Relaxed surfaces of GeFe2O4 (Fd-3m)

Miller indices refer to the conventional cell with roughly a = 8.4 Å. A slab's termination, or an adsorbate's site, needn't be the most stable one. Unless it was free, the lattice is the bulk crystal's, which may come from another functional.

A (100) slab with O added as an adsorbate (16 Fe, 8 Ge and 33 O atoms), relaxed in r2SCAN+U with the first 15 atoms held:
57
Lattice="0.0124 8.4116 0 -8.4257 0 0 0 0 22.6087" pbc="T T F"
Ge -1.059 1.05 5.706
Fe -6.338 0.111 6.919
O -0.093 0.091 6.872
Fe -4.203 1.997 6.917
O -2.025 2.016 6.866
Fe -1.996 4.193 6.919
Fe -0.107 6.326 6.921
O -6.351 2.12 6.976
O -8.412 4.182 6.977
O -2.118 6.339 6.978
O -4.181 8.399 6.976
O -3.956 3.954 7.07
O -6.573 6.566 7.071
Ge -7.341 3.191 7.94
Ge -3.191 7.329 7.941
Fe -0.039 0.026 8.932
Fe -2.087 2.072 8.932
Fe -4.172 4.169 8.918
Fe -6.353 6.36 8.921
O -6.262 4.268 8.971
O -4.273 6.253 8.973
O -6.312 0.005 9.11
O -4.245 2.112 9.109
O -8.344 2.183 9.066
O -2.11 4.219 9.093
O 0.01 6.292 9.096
O -2.182 8.334 9.062
Ge -5.274 1.055 10.086
Ge -1.053 5.257 10.054
O -4.21 0 11.019
O -4.136 4.15 11.02
O -0.012 4.196 11.013
O -2.088 6.314 11.018
O -6.4 6.38 11.039
O -0.083 0.058 11.12
O -2.039 2.044 11.118
O -6.331 2.087 11.066
Fe -8.372 2.139 11.169
Fe -6.291 4.229 11.151
Fe -4.246 6.287 11.19
Fe -2.158 8.368 11.195
Ge -3.134 3.125 12.131
Ge -7.413 7.396 12.144
O -6.349 0.034 13.038
O -4.238 2.118 13.019
O -8.159 2.348 13.034
O -2.368 8.138 13.046
O -2.137 4.183 13.108
O -8.381 6.319 13.124
O -6.214 4.181 13.215
Fe -8.416 4.315 13.187
Fe -2.136 6.189 13.198
Fe -4.317 8.407 13.249
O -4.339 6.198 13.253
Fe -6.268 2.09 13.385
Ge -5.269 5.18 14.413
O -5.859 1.865 15.168

A (100) slab with O added as an adsorbate (16 Fe, 8 Ge and 33 O atoms, net moment 2 μB), relaxed in r2SCAN+U with the first 15 atoms held:
57
Lattice="0.0124 8.4116 0 -8.4257 0 0 0 0 22.6087" pbc="T T F"
Ge -1.059 1.05 5.706
Fe -6.338 0.111 6.919
O -0.093 0.091 6.872
Fe -4.203 1.997 6.917
O -2.025 2.016 6.866
Fe -1.996 4.193 6.919
Fe -0.107 6.326 6.921
O -6.351 2.12 6.976
O -8.412 4.182 6.977
O -2.118 6.339 6.978
O -4.181 8.399 6.976
O -3.956 3.954 7.07
O -6.573 6.566 7.071
Ge -7.341 3.191 7.94
Ge -3.191 7.329 7.941
Fe -0.034 0.038 8.931
Fe -2.068 2.087 8.929
Fe -4.178 4.165 8.916
Fe -6.359 6.342 8.917
O -6.258 4.264 8.972
O -4.27 6.255 8.971
O -4.227 2.106 9.114
O -8.344 2.185 9.063
O -2.111 4.232 9.096
O 0.003 6.301 9.099
O -2.195 8.338 9.072
O -6.289 8.403 9.116
Ge -5.286 1.07 10.084
Ge -1.051 5.261 10.062
O -6.336 2.109 11.027
O -4.121 4.167 11.022
O -0.016 4.203 11.027
O -6.401 6.335 11.017
O -2.099 6.33 11.015
O -4.23 0.028 11.073
O -0.096 0.051 11.111
O -2.006 2.058 11.105
Fe -8.331 2.14 11.217
Fe -6.274 4.2 11.214
Fe -4.248 6.29 11.161
Fe -2.155 8.391 11.168
Ge -3.088 3.152 12.107
Ge -7.434 7.353 12.103
O -4.177 2.106 12.952
O -2.429 8.194 13.037
O -6.342 8.355 12.986
O -8.145 2.379 13.071
O -2.15 4.226 13.116
O -0.006 6.323 13.104
Fe -4.355 0.111 13.232
Fe -8.41 4.321 13.2
Fe -2.156 6.228 13.189
O -6.187 4.3 13.287
O -4.35 6.392 13.258
Fe -6.249 2.084 13.573
Ge -5.348 5.407 14.422
O -5.126 0.961 14.871

A (100) slab with O added as an adsorbate (16 Fe, 8 Ge and 33 O atoms), relaxed in r2SCAN+U with the first 15 atoms held:
57
Lattice="0.0124 8.4116 0 -8.4257 0 0 0 0 22.6087" pbc="T T F"
Ge -1.059 1.05 5.706
Fe -6.338 0.111 6.919
O -0.093 0.091 6.872
Fe -4.203 1.997 6.917
O -2.025 2.016 6.866
Fe -1.996 4.193 6.919
Fe -0.107 6.326 6.921
O -6.351 2.12 6.976
O -8.412 4.182 6.977
O -2.118 6.339 6.978
O -4.181 8.399 6.976
O -3.956 3.954 7.07
O -6.573 6.566 7.071
Ge -7.341 3.191 7.94
Ge -3.191 7.329 7.941
Fe -0.046 0.032 8.928
Fe -2.073 2.076 8.924
Fe -4.179 4.174 8.913
Fe -6.352 6.348 8.913
O -6.261 4.265 8.966
O -4.272 6.255 8.969
O -4.232 2.115 9.13
O -8.343 2.186 9.066
O -2.109 4.228 9.1
O 0.003 6.293 9.105
O -2.188 8.334 9.066
O -6.299 8.409 9.13
Ge -5.271 1.057 10.103
Ge -1.055 5.261 10.068
O -6.343 2.121 11.023
O -4.121 4.215 11.009
O -0.021 4.192 11.04
O -6.407 6.307 11.005
O -2.096 6.326 11.036
O -4.188 8.402 11.023
O -0.132 0.047 11.102
O -1.985 2.061 11.101
Fe -8.336 2.128 11.198
Fe -6.275 4.203 11.187
Fe -4.26 6.318 11.19
Fe -2.196 8.391 11.203
Ge -3.093 3.163 12.06
Ge -7.437 7.355 12.057
O -6.324 0.034 12.767
O -4.223 2.07 12.754
O -8.082 2.347 13.083
O -2.15 4.206 13.112
O -8.383 6.31 13.101
O -2.447 8.17 13.088
Fe -8.385 4.302 13.198
Fe -2.147 6.216 13.197
O -6.132 4.148 13.314
O -4.405 6.367 13.303
Fe -4.364 0.107 13.444
Fe -6.182 2.002 13.449
Ge -5.237 5.238 14.456
O -5.265 1.055 14.76

A (100) slab with O added as an adsorbate (16 Fe, 8 Ge and 33 O atoms), relaxed in r2SCAN+U with the first 15 atoms held:
57
Lattice="0.0124 8.4116 0 -8.4257 0 0 0 0 22.6087" pbc="T T F"
Ge -1.059 1.05 5.706
Fe -6.338 0.111 6.919
O -0.093 0.091 6.872
Fe -4.203 1.997 6.917
O -2.025 2.016 6.866
Fe -1.996 4.193 6.919
Fe -0.107 6.326 6.921
O -6.351 2.12 6.976
O -8.412 4.182 6.977
O -2.118 6.339 6.978
O -4.181 8.399 6.976
O -3.956 3.954 7.07
O -6.573 6.566 7.071
Ge -7.341 3.191 7.94
Ge -3.191 7.329 7.941
Fe -0.039 0.025 8.932
Fe -2.088 2.071 8.935
Fe -4.17 4.168 8.918
Fe -6.355 6.36 8.921
O -6.263 4.267 8.973
O -4.272 6.253 8.973
O -6.312 0.005 9.108
O -4.243 2.112 9.107
O -8.345 2.183 9.067
O -2.11 4.219 9.093
O 0.009 6.292 9.096
O -2.182 8.333 9.063
Ge -5.274 1.056 10.084
Ge -1.053 5.257 10.055
O -4.21 0.002 11.019
O -4.134 4.147 11.023
O -0.013 4.197 11.014
O -2.086 6.313 11.02
O -6.4 6.384 11.041
O -0.08 0.059 11.121
O -2.04 2.043 11.123
O -6.33 2.087 11.063
Fe -6.29 4.226 11.149
Fe -8.369 2.14 11.168
Fe -4.245 6.285 11.187
Fe -2.154 8.368 11.194
Ge -3.137 3.121 12.138
Ge -7.412 7.398 12.148
O -6.349 0.039 13.047
O -4.242 2.116 13.033
O -8.158 2.349 13.033
O -2.367 8.137 13.044
O -2.139 4.18 13.114
O -8.378 6.321 13.13
O -6.215 4.184 13.209
Fe -8.418 4.315 13.186
O -4.339 6.198 13.249
Fe -2.135 6.187 13.199
Fe -4.317 8.401 13.233
Fe -6.269 2.092 13.398
Ge -5.266 5.175 14.409
O -5.926 1.922 15.197

A (100) slab with O added as an adsorbate (16 Fe, 8 Ge and 33 O atoms), relaxed in r2SCAN+U with the first 15 atoms held:
57
Lattice="0.0124 8.4116 0 -8.4257 0 0 0 0 22.6087" pbc="T T F"
Ge -1.059 1.05 5.706
Fe -6.338 0.111 6.919
O -0.093 0.091 6.872
Fe -4.203 1.997 6.917
O -2.025 2.016 6.866
Fe -1.996 4.193 6.919
Fe -0.107 6.326 6.921
O -6.351 2.12 6.976
O -8.412 4.182 6.977
O -2.118 6.339 6.978
O -4.181 8.399 6.976
O -3.956 3.954 7.07
O -6.573 6.566 7.071
Ge -7.341 3.191 7.94
Ge -3.191 7.329 7.941
Fe -0.038 0.023 8.934
Fe -2.09 2.068 8.934
Fe -4.168 4.169 8.918
Fe -6.353 6.366 8.922
O -6.262 4.266 8.971
O -4.272 6.253 8.972
O -6.314 0.013 9.112
O -4.25 2.112 9.111
O -8.339 2.182 9.072
O -2.109 4.216 9.091
O 0.008 6.29 9.095
O -2.18 8.334 9.061
Ge -5.272 1.054 10.095
Ge -1.056 5.256 10.055
O -4.131 4.144 11.019
O -0.019 4.194 11.014
O -2.087 6.311 11.02
O -6.398 6.391 11.032
O -4.191 8.408 11.015
O -0.08 0.06 11.122
O -2.043 2.039 11.125
O -6.322 2.08 11.102
Fe -6.298 4.238 11.127
Fe -8.383 2.142 11.166
Fe -4.246 6.28 11.194
Fe -2.151 8.362 11.196
Ge -3.142 3.118 12.14
Ge -7.408 7.397 12.151
O -6.331 0.024 13.039
O -4.246 2.106 13.033
O -8.145 2.349 13.025
O -2.363 8.135 13.045
O -2.137 4.169 13.115
O -8.381 6.319 13.126
O -6.218 4.224 13.153
Fe -8.406 4.313 13.195
Fe -2.13 6.18 13.201
Fe -4.314 8.386 13.227
Fe -6.26 2.108 13.325
O -4.321 6.189 13.256
Ge -5.262 5.144 14.395
O -6.218 2.101 14.972

A (100) slab with O2H added as an adsorbate (16 Fe, 8 Ge, 1 H and 34 O atoms, net moment 1 μB), relaxed in r2SCAN+U with the first 15 atoms held:
59
Lattice="0.0124 8.4116 0 -8.4257 0 0 0 0 22.6087" pbc="T T F"
Ge -1.059 1.05 5.706
Fe -6.338 0.111 6.919
O -0.093 0.091 6.872
Fe -4.203 1.997 6.917
O -2.025 2.016 6.866
Fe -1.996 4.193 6.919
Fe -0.107 6.326 6.921
O -6.351 2.12 6.976
O -8.412 4.182 6.977
O -2.118 6.339 6.978
O -4.181 8.399 6.976
O -3.956 3.954 7.07
O -6.573 6.566 7.071
Ge -7.341 3.191 7.94
Ge -3.191 7.329 7.941
Fe -0.038 0.019 8.936
Fe -2.097 2.069 8.935
Fe -4.165 4.165 8.922
Fe -6.356 6.366 8.923
O -6.263 4.269 8.972
O -4.272 6.251 8.975
O -6.311 0.006 9.102
O -4.246 2.11 9.1
O -8.351 2.181 9.058
O -2.11 4.218 9.091
O -8.416 6.288 9.097
O -2.181 8.332 9.065
Ge -5.274 1.056 10.081
Ge -1.052 5.252 10.061
O -4.211 0.006 11.021
O -4.128 4.126 11.036
O -0.027 4.2 11.031
O -2.089 6.308 11.022
O -0.073 0.049 11.129
O -2.066 2.033 11.132
O -6.33 2.084 11.06
Fe -8.393 2.157 11.139
Fe -6.307 4.24 11.129
O -6.394 6.412 11.054
Fe -4.242 6.273 11.18
Fe -2.143 8.362 11.2
Ge -3.149 3.105 12.173
Ge -7.409 7.404 12.179
O -8.18 2.312 12.98
O -6.344 0.051 13.107
O -4.261 2.105 13.1
O -6.189 4.203 13.147
O -2.353 8.126 13.05
O -2.145 4.155 13.156
O -4.321 6.199 13.237
Fe -2.106 6.164 13.192
O -8.364 6.311 13.156
Fe -4.306 8.365 13.202
Fe -8.363 4.277 13.324
Fe -6.291 2.108 13.355
Ge -5.232 5.14 14.384
O -6.525 2.431 15.244
O -7.669 3.315 15.426
H -8.357 2.669 15.642

A (100) slab with O2H added as an adsorbate (16 Fe, 8 Ge, 1 H and 34 O atoms, net moment 1 μB), relaxed in r2SCAN+U with the first 15 atoms held:
59
Lattice="0.0124 8.4116 0 -8.4257 0 0 0 0 22.6087" pbc="T T F"
Ge -1.059 1.05 5.706
Fe -6.338 0.111 6.919
O -0.093 0.091 6.872
Fe -4.203 1.997 6.917
O -2.025 2.016 6.866
Fe -1.996 4.193 6.919
Fe -0.107 6.326 6.921
O -6.351 2.12 6.976
O -8.412 4.182 6.977
O -2.118 6.339 6.978
O -4.181 8.399 6.976
O -3.956 3.954 7.07
O -6.573 6.566 7.071
Ge -7.341 3.191 7.94
Ge -3.191 7.329 7.941
Fe -0.028 0.036 8.938
Fe -2.079 2.084 8.933
Fe -4.174 4.158 8.92
Fe -6.363 6.351 8.921
O -6.259 4.267 8.974
O -4.27 6.255 8.975
O -4.232 2.097 9.104
O -8.35 2.184 9.062
O -2.11 4.23 9.093
O 0.006 6.303 9.093
O -2.192 8.337 9.072
O -6.284 8.407 9.106
Ge -5.274 1.056 10.081
Ge -1.049 5.263 10.057
O -6.339 2.101 11.02
O -4.131 4.127 11.02
O -0.015 4.206 11.018
O -2.082 6.326 11.017
O -6.403 6.386 11.033
O -4.228 0.03 11.09
O -0.065 0.067 11.131
O -2.043 2.05 11.122
Fe -4.233 6.274 11.14
Fe -8.386 2.156 11.198
Fe -6.289 4.24 11.184
Fe -2.131 8.374 11.168
Ge -3.124 3.133 12.152
Ge -7.395 7.397 12.166
O -8.173 2.367 13.048
O -2.371 8.185 13.021
O -4.205 2.132 13.082
O -2.133 4.204 13.117
O -8.411 6.348 13.13
O -6.315 8.388 13.118
Fe -6.21 2.126 13.207
Fe -8.41 4.332 13.196
O -6.241 4.309 13.24
O -4.309 6.22 13.163
Fe -2.154 6.212 13.209
Fe -4.297 8.404 13.208
Ge -5.264 5.306 14.385
O -4.162 8.386 15.113
H -2.346 8.252 15.469
O -3.093 7.637 15.589

A (100) slab with O2H added as an adsorbate (16 Fe, 8 Ge, 1 H and 34 O atoms, net moment 1 μB), relaxed in r2SCAN+U with the first 15 atoms held:
59
Lattice="0.0124 8.4116 0 -8.4257 0 0 0 0 22.6087" pbc="T T F"
Ge -1.059 1.05 5.706
Fe -6.338 0.111 6.919
O -0.093 0.091 6.872
Fe -4.203 1.997 6.917
O -2.025 2.016 6.866
Fe -1.996 4.193 6.919
Fe -0.107 6.326 6.921
O -6.351 2.12 6.976
O -8.412 4.182 6.977
O -2.118 6.339 6.978
O -4.181 8.399 6.976
O -3.956 3.954 7.07
O -6.573 6.566 7.071
Ge -7.341 3.191 7.94
Ge -3.191 7.329 7.941
Fe -0.03 0.035 8.935
Fe -2.079 2.081 8.932
Fe -4.175 4.16 8.92
Fe -6.358 6.351 8.918
O -6.258 4.266 8.973
O -4.268 6.25 8.973
O -4.231 2.106 9.107
O -8.35 2.188 9.065
O -2.114 4.225 9.095
O 0.006 6.298 9.095
O -2.186 8.337 9.065
O -6.288 8.409 9.108
Ge -5.269 1.053 10.083
Ge -1.053 5.261 10.054
O -6.329 2.111 11.02
O -0.019 4.206 11.021
O -2.095 6.318 11.013
O -6.391 6.372 11.024
O -4.213 0.026 11.064
O -0.074 0.066 11.118
O -2.037 2.053 11.126
O -4.129 4.133 11.051
Fe -8.375 2.152 11.195
Fe -6.284 4.235 11.185
Fe -4.238 6.29 11.157
Fe -2.158 8.381 11.167
Ge -7.392 7.4 12.136
Ge -3.116 3.121 12.158
O -6.302 0 13.019
O -8.163 2.385 13.047
O -2.371 8.165 13.02
O -4.182 2.076 13.085
O -2.151 4.198 13.145
O -8.388 6.341 13.112
Fe -6.213 2.119 13.233
Fe -8.393 4.336 13.197
Fe -2.108 6.209 13.19
O -4.312 6.333 13.227
O -6.192 4.323 13.252
Fe -4.283 0.004 13.388
Ge -5.243 5.317 14.417
O -4.799 0.23 15.201
O -3.486 0.291 15.808
H -3.325 1.246 15.84

A (100) slab with O2H added as an adsorbate (16 Fe, 8 Ge, 1 H and 34 O atoms, net moment 1 μB), relaxed in r2SCAN+U with the first 15 atoms held:
59
Lattice="0.0124 8.4116 0 -8.4257 0 0 0 0 22.6087" pbc="T T F"
Ge -1.059 1.05 5.706
Fe -6.338 0.111 6.919
O -0.093 0.091 6.872
Fe -4.203 1.997 6.917
O -2.025 2.016 6.866
Fe -1.996 4.193 6.919
Fe -0.107 6.326 6.921
O -6.351 2.12 6.976
O -8.412 4.182 6.977
O -2.118 6.339 6.978
O -4.181 8.399 6.976
O -3.956 3.954 7.07
O -6.573 6.566 7.071
Ge -7.341 3.191 7.94
Ge -3.191 7.329 7.941
Fe -0.033 0.038 8.935
Fe -2.076 2.082 8.933
Fe -4.174 4.159 8.919
Fe -6.361 6.349 8.919
O -6.259 4.266 8.971
O -4.27 6.256 8.974
O -4.231 2.094 9.11
O -8.347 2.184 9.062
O -2.109 4.229 9.09
O 0.006 6.303 9.092
O -2.197 8.337 9.076
O -6.285 8.408 9.112
Ge -5.279 1.061 10.088
Ge -1.049 5.261 10.054
O -6.339 2.107 11.027
O -4.126 4.141 11.009
O -0.016 4.205 11.018
O -2.083 6.328 11.012
O -6.402 6.374 11.022
O -4.236 0.021 11.099
O -0.074 0.062 11.126
O -2.031 2.051 11.114
Fe -4.231 6.272 11.146
Fe -8.373 2.154 11.206
Fe -6.286 4.232 11.187
Fe -2.135 8.378 11.182
Ge -3.112 3.142 12.133
Ge -7.411 7.377 12.137
O -4.204 2.14 13.03
O -2.411 8.182 13.031
O -8.166 2.367 13.056
O -2.132 4.21 13.108
O 0.005 6.342 13.12
O -6.337 8.371 13.089
Fe -4.351 0.043 13.181
Fe -8.414 4.327 13.199
O -6.242 4.321 13.242
O -4.306 6.234 13.179
Fe -2.147 6.219 13.192
Fe -6.207 2.132 13.279
Ge -5.256 5.302 14.388
O -4.45 0.162 15.058
H -6.256 0.473 15.435
O -5.488 1.069 15.382

A (100) slab with O2H added as an adsorbate (16 Fe, 8 Ge, 1 H and 34 O atoms, net moment 1 μB), relaxed in r2SCAN+U with the first 15 atoms held:
59
Lattice="0.0124 8.4116 0 -8.4257 0 0 0 0 22.6087" pbc="T T F"
Ge -1.059 1.05 5.706
Fe -6.338 0.111 6.919
O -0.093 0.091 6.872
Fe -4.203 1.997 6.917
O -2.025 2.016 6.866
Fe -1.996 4.193 6.919
Fe -0.107 6.326 6.921
O -6.351 2.12 6.976
O -8.412 4.182 6.977
O -2.118 6.339 6.978
O -4.181 8.399 6.976
O -3.956 3.954 7.07
O -6.573 6.566 7.071
Ge -7.341 3.191 7.94
Ge -3.191 7.329 7.941
Fe -0.029 0.037 8.934
Fe -2.077 2.082 8.93
Fe -4.176 4.161 8.919
Fe -6.357 6.351 8.917
O -6.259 4.267 8.971
O -4.268 6.252 8.972
O -4.23 2.104 9.112
O -8.35 2.187 9.062
O -2.114 4.227 9.094
O 0.006 6.301 9.096
O -2.188 8.336 9.068
O -6.286 8.409 9.113
Ge -5.273 1.059 10.091
Ge -1.053 5.261 10.053
O -6.337 2.114 11.02
O -4.128 4.144 11.038
O -0.02 4.207 11.021
O -2.096 6.322 11.012
O -6.392 6.365 11.022
O -4.215 0.02 11.069
O -0.078 0.062 11.118
O -2.031 2.048 11.116
Fe -8.364 2.15 11.2
Fe -6.284 4.224 11.187
Fe -4.243 6.287 11.16
Fe -2.154 8.381 11.167
Ge -3.117 3.121 12.137
Ge -7.399 7.39 12.128
O -4.201 2.066 13.008
O -2.375 8.166 13.034
O -6.3 8.39 13.025
O -8.177 2.382 13.053
O -2.158 4.198 13.127
O -8.399 6.34 13.113
Fe -8.404 4.332 13.193
O -6.198 4.333 13.245
Fe -2.124 6.201 13.181
O -4.316 6.353 13.243
Fe -4.284 0.044 13.338
Fe -6.231 2.11 13.327
Ge -5.309 5.366 14.413
O -4.59 0.319 15.215
O -5.58 1.377 15.373
H -6.315 0.87 15.746

A (100) slab (16 Fe, 8 Ge and 32 O atoms), relaxed in r2SCAN+U with the first 15 atoms held:
56
Lattice="0.0124 8.4116 0 -8.4257 0 0 0 0 22.6087" pbc="T T F"
Ge -1.059 1.05 5.706
Fe -6.338 0.111 6.919
O -0.093 0.091 6.872
Fe -4.203 1.997 6.917
O -2.025 2.016 6.866
Fe -1.996 4.193 6.919
Fe -0.107 6.326 6.921
O -6.351 2.12 6.976
O -8.412 4.182 6.977
O -2.118 6.339 6.978
O -4.181 8.399 6.976
O -3.956 3.954 7.07
O -6.573 6.566 7.071
Ge -7.341 3.191 7.94
Ge -3.191 7.329 7.941
Fe -0.036 0.031 8.937
Fe -2.082 2.077 8.934
Fe -4.172 4.166 8.919
Fe -6.359 6.353 8.92
O -6.261 4.267 8.976
O -4.271 6.252 8.976
O -4.233 2.112 9.093
O -8.35 2.186 9.065
O -2.114 4.224 9.094
O 0.008 6.295 9.095
O -2.182 8.335 9.066
O -6.297 8.407 9.094
Ge -5.272 1.054 10.054
Ge -1.053 5.259 10.054
O -4.213 0.02 11.017
O -6.331 2.089 11.016
O -4.135 4.128 11.045
O -0.019 4.202 11.018
O -2.088 6.317 11.017
O -6.396 6.391 11.046
O -0.067 0.062 11.134
O -2.052 2.047 11.134
Fe -8.389 2.148 11.19
Fe -6.293 4.236 11.171
Fe -4.239 6.283 11.171
Fe -2.143 8.373 11.19
Ge -3.129 3.123 12.171
Ge -7.402 7.397 12.171
O -8.172 2.362 13.04
O -2.36 8.158 13.039
O -4.203 2.135 13.136
O -2.136 4.192 13.136
O -8.398 6.328 13.135
O -6.329 8.386 13.136
Fe -6.213 2.121 13.191
Fe -8.414 4.318 13.192
O -6.237 4.299 13.239
O -4.296 6.222 13.238
Fe -2.119 6.202 13.191
Fe -4.319 8.4 13.192
Ge -5.265 5.259 14.4
